Relaxed point defects in SSe3Mg4 (Cmmm)

Each is one defect in a periodic cell, named by the atoms that it adds and removes. Nearby atoms may have rearranged, and its site needn't be the most stable one. Unless it was free, the lattice is the bulk crystal's, which may come from another functional.

One Se vacancy (Mg24S6Se17, charge -2), loosely relaxed in r2SCAN+rVV10:
47
Lattice="-5.3904 3.8125 -7.6241 5.3904 3.8125 -7.6241 0 -7.625 -7.6241" pbc="T T T"
S -0.112 -0.106 -18.993
Se 2.684 -1.908 -17.166
Mg 0.016 1.843 -17.193
Mg -0.009 -1.843 -17.125
Se -2.755 -1.881 -17.04
Mg 2.673 -3.77 -15.252
Mg 2.717 -0.031 -15.277
S 0.118 0.107 -15.325
Se 0.007 3.801 -15.258
Se -0.09 -3.771 -15.209
Mg -2.923 -3.713 -15.024
Mg -2.514 -0.337 -14.765
Mg -5.205 -2.119 -13.389
Se 2.744 1.886 -13.37
Se 2.7 -1.905 -13.347
Mg -0.177 -1.692 -13.303
Mg 0.04 1.868 -13.349
Se -2.664 2.034 -13.335
Mg -0.033 5.758 -13.344
Mg -2.871 -3.475 -11.929
Mg -2.462 -0.098 -11.668
Se -0.095 -3.782 -11.468
Se -5.295 -0.04 -11.484
Mg 2.68 -3.779 -11.418
Mg 2.723 -0.041 -11.441
Mg -2.73 3.833 -11.365
Se -0.004 3.823 -11.435
Mg 2.733 3.812 -11.419
S 0.14 0.135 -11.342
Se -2.627 -1.93 -9.653
Mg -5.362 1.912 -9.567
Mg -0.054 -5.77 -9.53
Mg 0.062 -1.854 -9.539
Se 2.714 -1.904 -9.528
Se -2.691 1.908 -9.534
Mg -0.022 1.902 -9.5
Se 2.699 1.907 -9.534
Mg -2.657 -0.02 -7.704
Mg 2.661 0.002 -7.65
S 5.255 3.68 -7.726
Se 0.101 -3.842 -7.603
S 0.004 0.003 -7.612
Mg 0.04 -1.868 -5.726
Se -2.72 1.779 -5.734
Mg -0.034 1.868 -5.718
Se 2.653 1.927 -5.699
S 0 -0.003 -3.832

One interstitial S atom (Mg24S7Se18, charge -2), loosely relaxed in r2SCAN+rVV10:
49
Lattice="-5.3904 3.8125 -7.6241 5.3904 3.8125 -7.6241 0 -7.625 -7.6241" pbc="T T T"
S 0.102 -0.073 -19.227
Mg -0.004 -1.873 -17.289
Mg -0.08 1.884 -17.307
Se -2.755 -1.962 -17.222
Se 2.729 -1.919 -17.129
S -0.357 0.009 -15.912
Se 0.023 -3.8 -15.255
Mg -2.682 0.018 -15.349
Se 0.012 3.847 -15.291
Mg -2.722 -3.777 -15.249
Mg 2.545 -0.035 -15.146
Se 2.988 -2.245 -13.363
Mg -5.29 -2.035 -13.381
Mg -0.005 2.108 -13.407
Mg 0.044 5.785 -13.41
Mg -0.01 -2.102 -13.284
Se -2.649 -1.874 -13.348
S 0.973 0.003 -13.348
Se -2.639 1.876 -13.344
Se 2.986 2.247 -13.329
Mg 2.533 0.038 -11.54
Mg 2.836 -3.858 -11.41
Mg -2.72 -3.798 -11.404
Se 0.007 -3.849 -11.405
Mg -2.721 3.776 -11.441
Se 0.028 3.802 -11.437
Mg 2.802 3.882 -11.421
Mg -2.68 -0.019 -11.342
S -0.352 -0.022 -10.775
Se 2.588 -1.81 -9.639
Se 2.729 1.917 -9.563
Mg 0.011 -5.797 -9.514
Se -2.749 1.96 -9.47
Se -2.804 -2.005 -9.426
Mg -0.078 -1.895 -9.382
Mg 0 1.866 -9.4
Mg -2.549 0.044 -7.66
Mg 2.674 -0.017 -7.662
S -5.327 3.787 -7.693
Se 0.002 -3.826 -7.607
Mg 2.797 3.741 -7.645
S 0.109 0.067 -7.466
Mg 0.102 -1.779 -5.682
Mg 0.045 1.839 -5.66
Se 2.738 1.819 -5.725
Se -2.646 1.993 -5.717
Se 0.005 -3.797 -3.833
S 0.068 0.018 -3.747
Mg 0.013 -1.831 -1.929

One interstitial S atom (Mg24S7Se18, charge -1, atomic moments summing to 0.6 μB), relaxed in r2SCAN+rVV10:
49
Lattice="-5.3904 3.8125 -7.6241 5.3904 3.8125 -7.6241 0 -7.625 -7.6241" pbc="T T T"
S 0.128 -0.065 -19.264
Mg 0.025 -1.967 -17.252
Mg -0.02 2.061 -17.272
Se -2.793 -2.026 -17.206
Se 2.709 -1.902 -17.087
S -0.577 0.049 -16.181
Mg -2.78 0.014 -15.291
Mg -2.703 -3.805 -15.226
Se 0.031 -3.798 -15.222
Mg 2.772 -3.824 -15.197
Se 0.031 3.796 -15.211
Mg 2.843 -0.012 -15.145
S 0.671 -0.046 -14.17
Mg 0.034 5.778 -13.395
Mg -5.292 -2.018 -13.337
Se -2.617 -1.877 -13.342
Se -2.647 1.898 -13.347
Mg 0.058 -2.091 -13.176
Se 2.899 -2.079 -13.217
Mg 0.023 1.999 -13.183
Se 2.871 2.042 -13.216
Mg 2.463 0.013 -11.552
Se -5.324 0.037 -11.451
Se 0.003 -3.855 -11.355
Mg -2.72 -3.815 -11.402
Mg -2.617 0.002 -11.392
Mg -2.745 3.775 -11.431
Se 0.033 3.819 -11.398
Mg 2.812 3.849 -11.366
Mg 2.923 -3.843 -11.3
S -0.089 0.064 -11.131
Se 2.568 -1.751 -9.606
Mg -0.002 -5.828 -9.511
Se -2.719 -1.94 -9.456
Mg -0.037 -1.799 -9.458
Se -2.692 1.899 -9.473
Se 2.734 1.935 -9.488
Mg -5.37 1.95 -9.514
Mg 0.024 1.846 -9.403
S -5.347 3.792 -7.659
Se 0.034 -3.811 -7.588
Mg -2.63 -0.01 -7.575
Mg 2.682 0.003 -7.621
S 0.027 0.015 -7.513
Mg 0.069 -1.794 -5.653
Se -2.644 1.917 -5.696
Mg 0.036 1.853 -5.665
Se 2.715 1.872 -5.696
S 0.035 0.003 -3.77

One interstitial Se atom (Mg24S6Se19, charge -2), loosely relaxed in r2SCAN+rVV10:
49
Lattice="-5.3904 3.8125 -7.6241 5.3904 3.8125 -7.6241 0 -7.625 -7.6241" pbc="T T T"
S 0.108 -0.078 -19.226
Mg -0.004 -1.875 -17.286
Mg -0.084 1.887 -17.309
Se -2.766 -1.97 -17.22
Se 2.728 -1.924 -17.121
S -0.395 0.009 -15.944
Mg -2.727 -3.777 -15.252
Mg -2.691 0.018 -15.344
Se 0.011 3.868 -15.305
Mg 2.636 -0.04 -15.179
Se 3.005 -2.28 -13.351
Mg -5.287 -2.055 -13.381
Mg -0.033 2.192 -13.409
Mg 0.043 5.796 -13.411
Mg -0.044 -2.188 -13.28
Se -2.66 -1.876 -13.348
Se 0.965 0.001 -13.344
Se -2.645 1.879 -13.343
Se 3.001 2.285 -13.342
Mg 2.633 0.043 -11.507
Se 0.005 -3.87 -11.388
Mg 2.85 -3.866 -11.39
Mg -2.728 -3.805 -11.401
Mg -2.727 3.779 -11.439
Se 0.03 3.813 -11.429
Mg 2.804 3.894 -11.425
Mg -2.69 -0.018 -11.345
S -0.394 -0.025 -10.739
Se 2.575 -1.805 -9.636
Se 2.726 1.925 -9.569
Mg 0.009 -5.81 -9.51
Se -2.759 1.972 -9.473
Se -2.818 -2.012 -9.432
Mg -0.081 -1.899 -9.38
Mg -0.001 1.866 -9.404
Mg 2.668 -0.012 -7.666
Mg -2.532 0.053 -7.685
S -5.326 3.786 -7.696
Se 0.002 -3.826 -7.601
Mg 2.799 3.734 -7.642
Se 0.024 3.813 -7.641
S 0.117 0.073 -7.466
Mg 0.105 -1.76 -5.685
Mg 0.043 1.827 -5.656
Se 2.737 1.813 -5.723
Se -2.647 1.999 -5.723
Se 0.003 -3.796 -3.841
S 0.068 0.017 -3.744
Mg 0.011 -1.821 -1.933

One interstitial Se atom (Mg24S6Se19, charge -1, atomic moments summing to 0.6 μB), loosely relaxed in r2SCAN+rVV10:
49
Lattice="-5.3904 3.8125 -7.6241 5.3904 3.8125 -7.6241 0 -7.625 -7.6241" pbc="T T T"
S 0.183 -0.073 -19.344
Se -2.819 -2.068 -17.198
Mg 0.051 -2.02 -17.207
Mg 0.01 2.152 -17.228
Se 2.709 -1.911 -17.074
S -0.669 0.067 -16.394
Mg -2.764 0.013 -15.267
Mg -2.714 -3.816 -15.225
Se 0.029 -3.825 -15.215
Mg 2.774 -3.824 -15.17
Mg 2.901 -0.012 -15.169
Se 0.03 3.809 -15.193
Se 0.596 -0.071 -14.286
Mg 0.036 5.779 -13.406
Mg -5.291 -2.018 -13.347
Se -2.61 -1.88 -13.346
Se -2.659 1.911 -13.34
Mg 0.068 -2.171 -13.153
Se 2.886 -2.078 -13.178
Se 2.848 2.024 -13.22
Mg 0.009 2.019 -13.138
Se -5.331 0.042 -11.455
Mg 2.504 0.03 -11.511
Mg -2.715 -3.824 -11.404
Mg -2.611 0.002 -11.408
Mg -2.756 3.774 -11.426
Se 0.031 3.826 -11.385
Mg 2.808 3.85 -11.372
Se -0.01 -3.867 -11.323
Mg 3.044 -3.823 -11.207
S -0.081 0.091 -11.157
Se 2.529 -1.698 -9.582
Mg -0.006 -5.846 -9.513
Se -2.71 -1.93 -9.463
Mg -0.041 -1.779 -9.468
Se -2.696 1.886 -9.481
Se 2.733 1.955 -9.482
Mg 0.021 1.836 -9.398
S -5.362 3.792 -7.672
Se 0.052 -3.811 -7.583
Mg -2.625 -0.007 -7.572
Mg 2.668 0.028 -7.605
S 0.013 0.013 -7.509
Mg 0.056 -1.794 -5.66
Se -2.632 1.907 -5.706
Se 2.712 1.876 -5.676
Mg 0.04 1.841 -5.647
S 0.022 -0.009 -3.78
Mg 0.018 -1.853 -1.892

One interstitial Mg atom (Mg25S6Se18, charge +2), loosely relaxed in r2SCAN+rVV10:
49
Lattice="-5.3904 3.8125 -7.6241 5.3904 3.8125 -7.6241 0 -7.625 -7.6241" pbc="T T T"
Mg 0.193 1.362 -20.919
S 0.004 -0.093 -18.985
Se 0.041 3.783 -18.955
Mg -0.017 -1.94 -17.161
Se 2.706 -1.934 -17.156
Se -2.695 -1.928 -17.132
Mg -0.045 1.822 -17.136
Mg 2.376 0.018 -15.534
Se 0.022 3.785 -15.255
S -0.001 7.565 -15.273
Se 0.027 -3.779 -15.239
Mg -2.671 -0.025 -15.228
S -0.063 -0.007 -15.231
Mg -0.033 1.868 -13.356
Se 2.711 1.928 -13.374
Mg 0.007 5.655 -13.35
Se -2.697 -1.923 -13.34
Mg -0.033 -1.869 -13.333
Se 2.713 -1.927 -13.314
Mg 4.185 0.002 -13.344
Se -2.697 1.921 -13.349
Mg -2.672 0.023 -11.461
S -0.063 0.006 -11.458
Se 0.028 3.777 -11.451
Mg 2.736 -3.868 -11.375
Mg -2.667 -3.845 -11.432
Se 0.022 -3.785 -11.435
Mg -2.687 3.841 -11.423
Mg 2.741 3.841 -11.436
Mg 2.375 -0.018 -11.153
Se -2.712 -1.882 -9.57
Mg -0.045 -1.826 -9.553
Se -2.695 1.928 -9.561
Mg 0.013 -5.778 -9.547
Se 2.678 -1.932 -9.493
Mg -0.018 1.939 -9.528
Se 2.707 1.934 -9.532
Se 0.044 -3.791 -7.734
Mg -2.656 0.056 -7.691
S 0.002 0.091 -7.706
Mg 2.724 0.033 -7.634
Mg -2.687 3.785 -7.644
Mg 2.742 3.785 -7.63
Mg 0.195 -1.359 -5.773
Se -2.685 1.902 -5.73
Se 2.705 1.911 -5.713
Mg 0.006 1.971 -5.716
S -0.004 0.059 -3.794
Mg 0.013 -1.85 -1.896

One interstitial Mg atom (Mg25S6Se18, charge +1, atomic moments summing to 0.3 μB), loosely relaxed in r2SCAN+rVV10:
49
Lattice="-5.3904 3.8125 -7.6241 5.3904 3.8125 -7.6241 0 -7.625 -7.6241" pbc="T T T"
Mg 0.185 1.368 -20.925
S 0.006 -0.101 -18.989
Se 0.029 3.786 -18.894
Mg -0.015 -1.935 -17.161
Se 2.699 -1.937 -17.172
Se -2.694 -1.926 -17.144
Mg -0.045 1.818 -17.126
Mg 2.405 0.01 -15.519
S 0.003 7.552 -15.275
Se 0.025 -3.775 -15.244
Mg -2.689 -0.022 -15.233
S -0.056 -0.009 -15.243
Se 0.022 3.785 -15.233
Se 2.69 1.931 -13.366
Se -2.693 -1.92 -13.345
Mg -0.021 -1.86 -13.337
Se 2.705 -1.927 -13.326
Mg 4.226 0.008 -13.342
Se -2.692 1.914 -13.345
Mg -0.025 1.861 -13.35
Mg 0.004 5.656 -13.342
Se 0.021 -3.784 -11.457
Mg -2.69 0.019 -11.458
Mg 2.736 -3.852 -11.389
Mg -2.669 -3.84 -11.433
S -0.056 0.007 -11.445
Mg -2.691 3.831 -11.423
Se 0.023 3.778 -11.442
Mg 2.743 3.83 -11.443
Mg 2.404 -0.008 -11.167
Mg 0.008 -5.778 -9.556
Se -2.715 -1.886 -9.571
Mg -0.044 -1.824 -9.559
Se 2.675 -1.928 -9.493
Se -2.694 1.924 -9.55
Mg -0.016 1.936 -9.527
Se 2.7 1.939 -9.516
Se 0.031 -3.804 -7.793
Mg -2.655 0.041 -7.678
S 0.004 0.101 -7.702
Mg 2.723 0.026 -7.632
Mg -2.69 3.792 -7.646
Mg 2.744 3.795 -7.622
Mg 0.186 -1.365 -5.768
Se -2.688 1.91 -5.732
Se 2.702 1.902 -5.71
Mg 0.004 1.969 -5.723
S 0.002 0.072 -3.793
Mg 0.008 -1.85 -1.89

S in place of one Mg atom (Mg23S7Se18, charge +2), loosely relaxed in r2SCAN+rVV10:
48
Lattice="-5.3904 3.8125 -7.6241 5.3904 3.8125 -7.6241 0 -7.625 -7.6241" pbc="T T T"
S -0.045 0.005 -19.071
Se 2.643 -1.955 -17.154
Mg -0.006 -1.788 -17.221
Se -2.703 -2.027 -17.053
Mg -0.026 1.863 -17.145
S -2.525 -3.8 -15.252
Mg -2.68 0.03 -15.26
S -0.029 -0.009 -15.258
Mg 2.635 0.022 -15.271
Se -0.023 3.81 -15.249
Se -2.692 -2.015 -13.433
Mg 5.362 -1.957 -13.362
Se 2.646 -1.898 -13.409
Mg -0.016 1.872 -13.361
Mg -0.026 5.759 -13.355
Mg 0.003 -1.802 -13.294
Se -2.717 1.87 -13.31
Se 2.675 1.908 -13.325
Mg 2.715 -3.717 -11.523
Mg -2.756 3.806 -11.469
Mg -2.744 -3.835 -11.409
Se 0.005 -3.847 -11.421
Se -5.359 -0.01 -11.433
Mg -2.656 0.006 -11.427
S -0.046 -0.01 -11.439
Mg 2.662 -0.006 -11.435
Mg 2.71 3.727 -11.38
Se -0.013 3.824 -11.442
Se -2.704 -1.891 -9.571
Se 2.672 -1.934 -9.554
Mg 0.003 1.786 -9.58
Mg -0.038 -5.78 -9.514
Mg -0.013 -1.886 -9.507
Se 2.649 1.887 -9.475
Mg 5.362 1.944 -9.507
Se -2.7 1.992 -9.44
Se -0.02 -3.829 -7.621
Mg -2.682 -0.037 -7.609
S -0.022 0 -7.616
Mg 2.638 -0.034 -7.609
S -5.373 3.807 -7.624
Se -0.212 3.81 -7.62
Mg 2.954 3.8 -7.627
Se -2.703 1.98 -5.783
Mg -0.029 -1.877 -5.726
Se 2.649 1.939 -5.712
Mg -0.013 1.77 -5.648
S -0.039 -0.026 -3.797

S in place of one Mg atom (Mg23S7Se18, charge -2), loosely relaxed in r2SCAN+rVV10:
48
Lattice="-5.3904 3.8125 -7.6241 5.3904 3.8125 -7.6241 0 -7.625 -7.6241" pbc="T T T"
S -0.035 -0.072 -18.778
Mg 0.004 5.568 -17.293
Se 2.605 -1.803 -17.208
Se -2.758 -1.918 -17.099
Mg -0.05 -1.811 -17.061
Mg 0.008 1.873 -17.144
Mg 2.568 -3.734 -15.255
Mg -2.723 -0.023 -15.168
Mg 2.71 -0.007 -15.209
S -0.004 0.072 -15.176
Se 0.011 3.885 -15.192
Mg -2.627 -3.745 -15.11
S -4.907 -3.495 -14.268
Se 2.647 -1.885 -13.353
Mg 0.071 -1.765 -13.282
Mg -0.005 1.873 -13.313
Se 2.68 1.929 -13.332
Se -2.689 1.959 -13.322
Se -2.471 -1.808 -13.228
Mg 0.063 5.793 -13.126
Se -5.371 -0.018 -11.452
Mg 2.701 -0.037 -11.467
Se 0.049 -3.791 -11.449
Mg -2.831 -3.707 -11.431
Mg 2.822 -3.733 -11.433
Mg -2.671 0.024 -11.409
S 0.008 0.051 -11.368
Mg -2.768 3.849 -11.413
Se -0.026 3.803 -11.401
Mg 2.775 3.818 -11.402
Mg -0.055 -5.581 -9.602
Se 2.61 1.861 -9.608
Se 2.712 -1.879 -9.479
Se -2.692 -1.846 -9.47
Mg 0.012 -1.843 -9.505
Mg -0.022 1.838 -9.533
Se -2.717 1.959 -9.472
S 4.89 3.77 -8.376
Se 0 -3.72 -7.686
Mg -2.649 0.045 -7.578
S 0.015 0.045 -7.628
Mg 2.676 0.052 -7.615
Se -0.011 3.806 -7.639
Mg -0.003 -1.909 -5.739
Mg 0.043 1.846 -5.698
Se 2.74 1.968 -5.724
Se -2.598 1.872 -5.628
S 0.026 -0.019 -3.966

S in place of one Mg atom (Mg23S7Se18, charge -4), relaxed in r2SCAN+rVV10:
48
Lattice="-5.3904 3.8125 -7.6241 5.3904 3.8125 -7.6241 0 -7.625 -7.6241" pbc="T T T"
S -0.365 0.83 -20.964
S 0.269 -0.265 -18.34
Se -2.675 -1.824 -17.233
Mg 0.025 1.849 -17.051
Se 2.787 -2.031 -17.013
Mg 0.044 -2.036 -16.856
Mg -2.83 -3.736 -15.295
Mg -2.721 -0.005 -15.251
Mg 2.666 -0.008 -15.21
Se -0.006 3.83 -15.215
S -0.096 0.121 -15.096
Mg 3.409 -3.524 -14.963
Se -2.725 1.964 -13.371
Se 2.679 1.974 -13.357
Se -2.706 -1.861 -13.343
Mg -0.219 -1.81 -13.271
Se 2.22 -1.725 -13.316
Mg -0.028 1.876 -13.288
Mg 0.043 6.084 -13.316
Mg 3.402 -3.507 -11.674
Se 5.364 -0.058 -11.51
Mg -2.73 -0.022 -11.485
Mg 2.635 0.017 -11.462
Se -0.006 3.836 -11.461
Mg -2.754 3.878 -11.452
Mg -2.776 -3.758 -11.418
Se -0.133 -3.836 -11.419
S -0.068 0.049 -11.358
Mg 2.741 3.846 -11.412
Mg 0.061 -5.741 -9.567
Se 2.705 -1.899 -9.562
Se -2.629 1.857 -9.638
Mg -0.003 1.868 -9.553
Se 2.649 1.893 -9.59
Se -2.688 -1.851 -9.466
Mg 0.004 -1.865 -9.55
S -5.169 3.539 -8.36
Se -0.011 -3.707 -7.699
S 0.004 0.033 -7.663
Mg 2.67 0.067 -7.661
Mg -2.66 0.074 -7.643
Se -0.16 3.716 -7.595
Mg -0.014 -1.896 -5.774
Se 2.685 1.952 -5.766
Se -2.738 1.927 -5.715
Mg 0.015 1.895 -5.727
S -0.01 0.027 -4.057
Mg -0.011 -2.093 -2.152

S in place of one Mg atom (Mg23S7Se18, charge +1, atomic moments summing to 0.7 μB), loosely relaxed in r2SCAN+rVV10:
48
Lattice="-5.3904 3.8125 -7.6241 5.3904 3.8125 -7.6241 0 -7.625 -7.6241" pbc="T T T"
Mg 0.002 1.86 -20.983
S -0.047 0.004 -19.07
Se 2.648 -1.951 -17.164
Mg -0.001 -1.785 -17.219
Mg -0.023 1.871 -17.15
Se -2.685 -2.033 -17.05
S -0.031 -0.008 -15.254
Mg 2.631 0.016 -15.26
Se -0.2 -3.808 -15.241
Mg -2.684 -0.001 -15.215
Se -0.027 3.815 -15.249
Se 2.635 -1.915 -13.419
Se -2.722 1.913 -13.356
Mg -0.022 1.866 -13.356
Mg -0.014 5.774 -13.368
Mg -0.034 -1.796 -13.278
Se 2.672 1.929 -13.333
Se -2.705 -1.833 -13.24
Mg 2.715 -3.73 -11.511
Mg -2.748 3.771 -11.451
Se -0.005 3.832 -11.451
Se 0.007 -3.855 -11.413
Mg -2.743 -3.799 -11.428
Mg -2.684 -0.009 -11.436
S 0.022 -0.009 -11.436
Mg 2.644 -0.008 -11.435
Se 5.328 -0.01 -11.437
Mg 2.713 3.737 -11.387
Se -2.703 1.812 -9.627
Mg -0.029 1.784 -9.591
Mg -0.025 -5.794 -9.498
Se 2.67 -1.955 -9.541
Se -2.713 -1.933 -9.521
Mg -0.021 -1.878 -9.512
Se 2.639 1.902 -9.464
Se -0.025 -3.83 -7.624
Mg -2.683 -0.014 -7.649
S -0.024 0.004 -7.615
Mg 2.633 -0.029 -7.616
S -5.378 3.803 -7.625
S -2.456 3.821 -7.64
Mg 2.962 3.799 -7.627
Se -2.687 1.991 -5.801
Mg -0.026 -1.883 -5.721
Se 2.653 1.936 -5.701
Mg -0.008 1.771 -5.649
S -0.042 -0.021 -3.796
Mg 0.002 -1.876 -1.891

S in place of one Mg atom (Mg23S7Se18, charge -1, atomic moments summing to 0.6 μB), loosely relaxed in r2SCAN+rVV10:
48
Lattice="-5.3904 3.8125 -7.6241 5.3904 3.8125 -7.6241 0 -7.625 -7.6241" pbc="T T T"
S -0.022 -0.083 -18.833
Se 2.619 -1.824 -17.193
Mg 0.007 1.884 -17.163
Se -2.762 -1.918 -17.102
Mg -0.05 -1.834 -17.085
Mg -2.595 -3.807 -15.153
Mg 2.546 -3.715 -15.225
Mg -2.716 0.018 -15.212
S -0.029 0.045 -15.2
Mg 2.723 -0.001 -15.211
Se 0.013 3.885 -15.185
S -4.871 -3.334 -14.202
Se 2.649 -1.876 -13.353
Se -2.563 -1.837 -13.27
Mg 0.075 -1.787 -13.322
Mg -0.008 1.872 -13.326
Se 2.682 1.927 -13.324
Se -2.693 1.953 -13.319
Mg 0.072 5.737 -13.117
Se 0.021 -3.77 -11.473
Se -5.376 -0.018 -11.457
Mg 2.705 -0.023 -11.468
Mg -2.792 -3.736 -11.402
Mg 2.807 -3.728 -11.439
Mg -2.702 0.032 -11.405
S -0.022 0.03 -11.395
Mg -2.756 3.848 -11.412
Se -0.02 3.781 -11.383
Mg 2.759 3.815 -11.402
Mg -5.366 1.764 -9.681
Mg -0.062 -5.574 -9.629
Se 2.656 1.897 -9.562
Se -2.7 -1.851 -9.48
Se 2.717 -1.861 -9.499
Mg 0.01 -1.84 -9.51
Mg -0.016 1.827 -9.526
Se -2.718 1.952 -9.469
S 4.923 3.761 -8.253
Se 0.005 -3.721 -7.702
Mg -2.652 0.028 -7.579
S 0.017 0.048 -7.617
Mg 2.681 0.045 -7.603
Se -0.01 3.806 -7.634
Mg -0.003 -1.912 -5.74
Mg 0.042 1.844 -5.694
Se 2.751 1.968 -5.71
Se -2.622 1.876 -5.637
S 0.02 0.003 -3.907

S in place of one Mg atom (Mg23S7Se18, charge -3, atomic moments summing to 0.7 μB), loosely relaxed in r2SCAN+rVV10:
48
Lattice="-5.3904 3.8125 -7.6241 5.3904 3.8125 -7.6241 0 -7.625 -7.6241" pbc="T T T"
S -0.253 0.358 -20.96
S 0.227 -0.055 -18.394
Se -2.652 -1.784 -17.267
Se 2.743 -1.956 -17.059
Mg 0.014 1.943 -17.048
Mg 0.032 -1.936 -16.941
Mg -2.807 -3.721 -15.269
Mg -2.714 0.01 -15.246
Mg 2.67 0.012 -15.214
Se -0.012 3.858 -15.233
S -0.054 0.103 -15.104
Mg 3.241 -3.646 -15.032
Se -2.64 -1.847 -13.354
Se -2.705 1.958 -13.353
Mg -0.11 -1.798 -13.3
Se 2.382 -1.764 -13.322
Mg -0.017 1.849 -13.277
Se 2.673 1.98 -13.336
Mg 0.008 5.632 -13.321
Mg 3.216 -3.659 -11.64
Mg -2.715 -0.013 -11.47
Se 5.365 -0.007 -11.451
Se -0.097 -3.802 -11.447
Mg -2.767 -3.734 -11.44
Mg 2.661 0.022 -11.449
S -0.034 0.065 -11.36
Se -0.014 3.839 -11.43
Mg -2.795 3.865 -11.435
Mg 2.755 3.862 -11.407
Mg 0.04 -5.623 -9.606
Se -2.652 1.894 -9.607
Mg 0.006 -1.865 -9.532
Se 2.698 -1.867 -9.542
Se -2.667 -1.835 -9.464
Mg -0.004 1.867 -9.516
Se 2.666 1.932 -9.547
Se -0.013 -3.728 -7.684
S -0.013 0.03 -7.662
Mg 2.623 0.039 -7.658
Mg -2.635 0.068 -7.636
Se -0.123 3.784 -7.627
Mg -0.012 -1.909 -5.767
Mg -0.03 1.887 -5.752
Se 2.604 1.892 -5.765
Se -2.719 1.931 -5.72
S -0.026 0.003 -4.033
Mg -0.005 -1.953 -2.129
S 0.198 -0.053 -0.71

Se in place of one Mg atom (Mg23S6Se19, charge +2), relaxed in r2SCAN+rVV10:
48
Lattice="-5.3904 3.8125 -7.6241 5.3904 3.8125 -7.6241 0 -7.625 -7.6241" pbc="T T T"
S -0.01 0.008 -19.077
Se 2.677 -1.953 -17.161
Mg 0.019 -1.796 -17.219
Se -2.687 -1.964 -17.122
Mg -0.002 1.863 -17.149
Mg -2.657 0.036 -15.266
S -0.005 -0.011 -15.261
Mg 2.659 0.016 -15.267
Se 0.007 3.809 -15.246
Se -2.681 -1.964 -13.394
Se 2.682 -1.902 -13.401
Mg 0.008 1.865 -13.361
Mg 5.379 -1.941 -13.349
Mg 0.03 -1.805 -13.306
Se -2.694 1.879 -13.316
Se 2.702 1.905 -13.321
Mg -0.017 5.744 -13.338
Mg 2.734 -3.735 -11.508
Mg -2.73 3.812 -11.479
Mg -2.729 -3.823 -11.402
Se 0.012 -3.833 -11.443
Se -5.345 -0.007 -11.435
Mg -2.634 -0.016 -11.446
S -0.018 -0.007 -11.439
Mg 2.681 -0.012 -11.437
Mg 2.736 3.708 -11.363
Se 0.012 3.811 -11.436
Se -2.682 -1.895 -9.559
Se 2.694 -1.926 -9.555
Mg 0.036 1.786 -9.575
Mg -0.017 -5.761 -9.54
Mg 0.01 -1.882 -9.517
Se 2.685 1.881 -9.476
Mg 5.377 1.926 -9.525
Se -2.685 1.952 -9.485
Se 0.003 -3.829 -7.631
Mg -2.657 -0.057 -7.611
S -0.004 0.002 -7.617
Mg 2.663 -0.036 -7.61
S -5.354 3.804 -7.63
Se -2.568 3.798 -7.625
Se -0.104 3.807 -7.627
Mg 2.923 3.802 -7.63
Se -2.691 1.95 -5.76
Mg -0.003 -1.877 -5.73
Mg 0.024 1.779 -5.661
Se 2.684 1.938 -5.722
S -0.016 -0.021 -3.803

Se in place of one Mg atom (Mg23S6Se19, charge -2), loosely relaxed in r2SCAN+rVV10:
48
Lattice="-5.3904 3.8125 -7.6241 5.3904 3.8125 -7.6241 0 -7.625 -7.6241" pbc="T T T"
Se 0.008 0.266 -21.203
S -0.002 0.014 -18.654
Se -2.684 -1.863 -17.157
Se 2.664 -1.853 -17.169
Mg -0.005 1.932 -17.115
Mg -0.008 -1.87 -17.025
Mg -2.856 -3.732 -15.176
Mg 2.824 -3.734 -15.196
Mg -2.709 0.006 -15.211
Mg 2.698 0.009 -15.216
S -0.006 0.08 -15.193
Se -0.009 3.832 -15.246
Se -2.522 -1.82 -13.322
Mg -0.007 -1.795 -13.33
Se 2.509 -1.819 -13.333
Mg -0.007 1.815 -13.294
Se -2.687 1.954 -13.324
Se 2.672 1.954 -13.322
Mg -0.005 5.451 -13.267
Se 0.001 -3.792 -11.458
Mg -2.818 -3.725 -11.48
Mg 2.822 -3.725 -11.484
Mg -2.693 0.001 -11.443
Mg 2.682 -0.003 -11.444
S -0.006 0.056 -11.359
Mg -2.789 3.833 -11.391
Se -0.012 3.786 -11.379
Mg 2.771 3.831 -11.39
Mg -0.009 -5.538 -9.593
Se -2.686 -1.86 -9.498
Mg -0.004 -1.855 -9.512
Se 2.677 -1.862 -9.498
Mg -0.011 1.836 -9.489
Se -2.684 1.915 -9.516
Se 2.659 1.909 -9.527
Se -0.003 -3.726 -7.666
Mg -2.635 0.027 -7.62
S -0.011 0.023 -7.62
Mg 2.619 0.028 -7.621
Se -0.005 3.793 -7.633
Mg -0.007 -1.909 -5.73
Se -2.656 1.886 -5.699
Mg -0.007 1.859 -5.725
Se 2.644 1.894 -5.706
S -0.01 -0.011 -3.931
Se -0.001 -3.806 -3.815
Mg -0.009 -1.969 -2.061
S -0.034 0.049 -0.667
